Relaxed structures: P21/m Ir4Si5(10-1) on R-3m YOF(0001)

1 cell of Ir4Si5(10-1) on 4 of YOF(0001), with [010] along [1-210]; the film is strained by +4.8% and +3.1% in the plane and −3.6% along its normal. The learned potential PET-MAD placed the film on the substrate, for up to three pairs of terminations. DFT then relaxed up to 6 Å on each side of the interface, with the rest of the substrate held and the rest of the film rigid, and the same atoms of each slab alone.

The interface (24 F, 24 Ir, 24 O, 30 Si and 24 Y atoms), relaxed in r2SCAN+rVV10:
126
Lattice="3.786 0 0 0 13.1152 0 0 0 48" pbc="T T F"
F 1.896 1.097 6.636
F 0.003 4.375 6.636
F 1.896 7.654 6.636
F 0.003 10.933 6.636
Y 0 2.186 7.698
Y 1.893 5.464 7.698
Y 0 8.743 7.698
Y 1.893 12.022 7.698
O 0.002 0 8.269
O 1.895 3.279 8.269
O 0.002 6.558 8.269
O 1.895 9.836 8.269
O 0.001 2.186 9.954
O 1.894 5.465 9.954
O 0.001 8.744 9.954
O 1.894 12.023 9.954
Y 3.785 0 10.517
Y 1.892 3.279 10.517
Y 3.785 6.558 10.517
Y 1.892 9.837 10.517
F 1.893 1.093 11.576
F 0 4.372 11.576
F 1.893 7.65 11.576
F 0 10.929 11.576
F 0 0 12.933
F 1.893 3.279 12.933
F 0 6.558 12.933
F 1.893 9.836 12.933
Y 1.893 1.093 13.979
Y 0 4.372 13.979
Y 1.893 7.65 13.979
Y 0 10.929 13.979
O 0 2.186 14.535
O 1.893 5.465 14.535
O 0 8.743 14.535
O 1.893 12.022 14.535
O 1.893 1.093 16.252
O 0 4.372 16.252
O 1.893 7.65 16.252
O 0 10.929 16.252
Y 0 2.186 16.807
Y 1.893 5.465 16.807
Y 0 8.743 16.807
Y 1.893 12.022 16.807
F 0 0 17.854
F 1.893 3.279 17.854
F 0 6.558 17.854
F 1.893 9.836 17.854
F 0 2.17 19.216
F 1.893 5.471 19.22
F 0 8.731 19.211
F 1.893 12.038 19.227
Y 1.893 3.284 20.252
Y 0 6.551 20.27
Y 1.893 9.835 20.252
Y 3.786 13.107 20.287
O 0 4.354 20.811
O 1.893 7.658 20.839
O 3.786 10.916 20.803
O 1.893 1.105 20.851
O 1.893 3.314 22.514
O 3.786 6.502 22.5
O 1.892 9.878 22.513
O 3.785 13.084 22.546
Y 1.893 1.156 23.08
Y 0 4.37 23.085
Y 1.893 7.633 23.092
Y 3.785 10.867 23.073
F 3.785 8.683 23.925
F 3.786 2.192 24.069
F 1.893 5.483 24.188
F 1.892 12.073 24.186
Si 1.891 11.889 26.014
Si 1.891 8.804 26.518
Ir 3.784 10.549 26.574
Ir 3.784 0.274 26.737
Ir 1.891 6.308 26.73
Si 1.891 3.895 27.011
Ir 3.784 2.946 27.866
Si 3.784 5.435 27.925
Si 1.891 0.957 28.003
Si 3.784 11.893 28.55
Ir 1.89 9.791 28.679
Si 1.89 7.29 28.819
Si 3.783 8.89 29.655
Ir 1.891 12.417 29.876
Ir 1.891 2.226 30.067
Si 3.784 3.898 30.091
Ir 3.783 6.442 30.16
Si 3.784 0.782 30.95
Si 1.89 10.269 31.138
Ir 1.894 4.542 31.936
Si 1.887 7.055 31.876
Ir 3.782 8.826 31.946
Ir 3.785 11.73 32.105
Si 1.892 2.113 32.416
Si 3.783 3.705 33.347
Ir 0 1.201 33.407
Si 1.89 12.21 33.514
Si 0.002 10.165 33.975
Si 1.891 5.561 34.136
Ir 1.888 8.068 34.064
Si 3.782 7.16 35.059
Ir 1.896 10.646 35.385
Ir 1.89 0.445 35.528
Ir 3.783 4.722 35.545
Si 0.002 2.207 35.596
Si 3.786 12.155 36.379
Si 1.889 8.439 36.524
Ir 1.893 2.822 37.298
Si 1.891 5.341 37.375
Ir 3.78 7.058 37.395
Ir 3.784 9.955 37.571
Si 1.89 0.381 37.835
Si 3.785 1.994 38.648
Ir 3.783 12.548 38.817
Si 1.891 10.543 38.925
Si 1.891 3.92 39.548
Si 3.785 8.319 39.466
Ir 1.89 6.44 39.563
Si 3.785 5.477 40.54
Ir 3.783 3.071 40.68
Ir 1.89 9.077 40.738
Ir 1.89 11.942 40.909
Si 3.784 0.582 40.951
Si 3.785 10.621 41.349

The strained slab of P21/m Ir4Si5(10-1) alone (24 Ir and 30 Si atoms), relaxed in r2SCAN+rVV10:
54
Lattice="3.786 0 0 0 13.1152 0 0 0 28.8" pbc="T T F"
Si 1.891 11.911 6.793
Si 1.891 8.739 7.185
Ir 3.784 10.54 7.213
Ir 3.785 0.242 7.359
Ir 1.891 6.277 7.425
Si 1.892 3.856 7.628
Ir 3.785 2.911 8.527
Si 3.784 5.393 8.59
Si 1.892 0.963 8.67
Si 3.785 11.886 9.203
Ir 1.891 9.798 9.311
Si 1.891 7.289 9.497
Si 3.784 8.901 10.315
Ir 1.893 12.408 10.527
Ir 1.891 2.22 10.728
Si 3.785 3.891 10.753
Ir 3.784 6.444 10.817
Si 3.785 0.789 11.619
Si 1.891 10.267 11.792
Si 1.888 7.06 12.536
Ir 1.895 4.547 12.596
Ir 3.783 8.831 12.606
Ir 0 11.734 12.765
Si 1.893 2.117 13.077
Si 3.784 3.71 14.007
Ir 0.001 1.206 14.067
Si 1.891 12.214 14.175
Si 0.003 10.17 14.635
Ir 1.889 8.072 14.725
Si 1.892 5.566 14.797
Si 3.783 7.164 15.719
Ir 1.897 10.651 16.045
Ir 1.891 0.45 16.188
Ir 3.784 4.727 16.205
Si 0.003 2.212 16.257
Si 0.001 12.159 17.039
Si 1.89 8.444 17.184
Ir 1.894 2.826 17.958
Si 1.892 5.346 18.035
Ir 3.781 7.063 18.055
Ir 3.785 9.96 18.231
Si 1.891 0.385 18.495
Si 0 1.999 19.308
Ir 3.784 12.552 19.477
Si 1.892 10.548 19.585
Si 0 8.324 20.126
Si 1.893 3.925 20.209
Ir 1.891 6.444 20.223
Si 0 5.482 21.201
Ir 3.784 3.076 21.34
Ir 1.891 9.081 21.398
Si 3.785 0.587 21.612
Ir 1.891 11.947 21.569
Si 0 10.625 22.01

The interface (24 F, 24 Ir, 24 O, 30 Si and 24 Y atoms), relaxed in r2SCAN+rVV10:
126
Lattice="3.786 0 0 0 13.1152 0 0 0 48" pbc="T T F"
F 1.896 1.097 6.548
F 0.003 4.375 6.548
F 1.896 7.654 6.548
F 0.003 10.933 6.548
Y 0 2.186 7.61
Y 1.893 5.464 7.61
Y 0 8.743 7.61
Y 1.893 12.022 7.61
O 0.002 0 8.181
O 1.895 3.279 8.181
O 0.002 6.558 8.181
O 1.895 9.836 8.181
O 0.001 2.186 9.866
O 1.894 5.465 9.866
O 0.001 8.744 9.866
O 1.894 12.023 9.866
Y 3.785 0 10.429
Y 1.892 3.279 10.429
Y 3.785 6.558 10.429
Y 1.892 9.837 10.429
F 1.893 1.093 11.488
F 0 4.372 11.488
F 1.893 7.65 11.488
F 0 10.929 11.488
F 0 0 12.845
F 1.893 3.279 12.845
F 0 6.558 12.845
F 1.893 9.836 12.845
Y 1.893 1.093 13.891
Y 0 4.372 13.891
Y 1.893 7.65 13.891
Y 0 10.929 13.891
O 0 2.186 14.447
O 1.893 5.465 14.447
O 0 8.743 14.447
O 1.893 12.022 14.447
O 1.893 1.093 16.163
O 0 4.372 16.163
O 1.893 7.65 16.163
O 0 10.929 16.163
Y 0 2.186 16.719
Y 1.893 5.465 16.719
Y 0 8.743 16.719
Y 1.893 12.022 16.719
F 0 0 17.765
F 1.893 3.279 17.765
F 0 6.558 17.765
F 1.893 9.836 17.765
F 0 2.19 19.116
F 1.893 5.464 19.14
F 0 8.732 19.136
F 1.893 12.048 19.121
Y 0 0.026 20.17
Y 1.893 3.278 20.177
Y 0 6.533 20.195
Y 1.893 9.86 20.158
O 0 4.344 20.746
O 1.893 7.644 20.743
O 0 10.957 20.703
O 1.893 1.124 20.75
O 0 0.032 22.401
O 1.893 9.88 22.38
O 1.893 3.318 22.465
O 0.001 6.479 22.463
Y 1.893 1.089 23.022
Y 0.001 4.308 23.023
Y 1.894 7.71 22.951
Y 0 10.983 22.964
F 0.001 8.749 23.762
F 0 2.163 24.035
F 1.893 12.064 23.968
F 1.895 5.462 24.237
Si 1.897 5.845 26.058
Ir 0.001 7.905 26.191
Si 0.001 10.495 26.531
Si 1.894 8.869 27.044
Ir 0.004 5.245 27.198
Ir 0.002 2.329 27.493
Si 1.895 0.594 27.604
Ir 1.895 11.267 27.809
Si 1.896 3.74 28.155
Si 0.003 7.335 28.532
Si 0.001 10.593 29.314
Ir 1.897 5.848 29.421
Ir 1.894 8.744 29.359
Ir 0.002 13.092 29.35
Si 0.003 2.396 29.752
Si 1.895 0.815 30.716
Ir 1.896 3.275 30.74
Si 0.004 5.416 30.868
Si 1.9 7.454 31.348
Ir 0 9.552 31.437
Si 0.003 12.059 31.509
Si 1.894 10.46 32.431
Ir 0.008 6.973 32.757
Ir 0.002 4.059 32.901
Ir 1.895 12.898 32.918
Si 1.9 2.297 32.969
Si 1.897 5.465 33.752
Si 0.001 9.18 33.897
Ir 0.006 1.747 34.74
Si 3.785 12.349 34.68
Ir 1.893 10.577 34.751
Ir 1.897 7.674 34.91
Si 0.004 4.176 35.221
Si 1.895 2.583 36.152
Ir 1.898 5.088 36.211
Si 0.002 7.194 36.319
Si 1.896 9.23 36.784
Si 0.001 0.707 36.948
Ir 3.782 11.33 36.894
Si 1.892 12.239 37.872
Ir 0.001 8.767 38.241
Ir 1.894 1.548 38.329
Ir 0.003 5.867 38.268
Si 1.897 4.029 38.359
Si 1.897 7.254 39.113
Si 3.784 10.908 39.462
Ir 0 3.408 39.888
Si 0.001 0.971 40.033
Ir 1.89 12.286 40.122
Ir 1.893 9.387 40.412
Si 3.784 5.753 40.587
Si 1.893 4.194 41.214
Ir 1.89 6.721 41.478
Si 0 8.57 41.462

The strained slab of P21/m Ir4Si5(10-1) alone (24 Ir and 30 Si atoms), relaxed in r2SCAN+rVV10:
54
Lattice="3.786 0 0 0 13.1152 0 0 0 28.8" pbc="T T F"
Ir 0.008 7.931 6.748
Si 1.903 6.031 6.782
Si 0.009 10.456 7.031
Si 1.901 8.88 7.614
Ir 0.011 5.286 7.816
Ir 0.01 2.343 8.106
Si 1.902 0.582 8.178
Ir 1.902 11.255 8.327
Si 1.903 3.73 8.743
Si 0.01 7.373 9.125
Ir 1.901 8.762 9.931
Si 0.008 10.607 9.874
Ir 0.009 13.089 9.915
Ir 1.904 5.867 9.99
Si 0.01 2.397 10.35
Si 1.902 0.82 11.289
Ir 1.903 3.291 11.317
Si 0.011 5.436 11.448
Si 1.907 7.471 11.923
Ir 0.007 9.569 12.012
Si 0.01 12.075 12.085
Si 1.901 10.477 13.007
Ir 0.015 6.99 13.333
Si 1.907 2.314 13.545
Ir 0.009 4.076 13.476
Ir 1.902 12.914 13.493
Si 1.904 5.482 14.327
Si 0.008 9.197 14.472
Ir 0.013 1.763 15.316
Ir 1.9 10.594 15.326
Si 0.006 12.365 15.255
Ir 1.904 7.691 15.485
Si 0.011 4.192 15.796
Si 1.902 2.6 16.727
Ir 1.905 5.104 16.787
Si 0.009 7.211 16.894
Si 1.903 9.246 17.359
Si 0.008 0.724 17.523
Ir 0.003 11.347 17.469
Si 1.899 12.256 18.447
Ir 0.01 5.883 18.843
Ir 0.008 8.783 18.816
Ir 1.901 1.565 18.904
Si 1.904 4.046 18.934
Si 1.903 7.271 19.689
Si 0.005 10.924 20.037
Ir 0.007 3.424 20.463
Si 0.008 0.987 20.608
Ir 1.897 12.302 20.697
Ir 1.9 9.404 20.987
Si 0.005 5.77 21.163
Si 1.9 4.211 21.789
Si 0.007 8.587 22.037
Ir 1.897 6.738 22.054
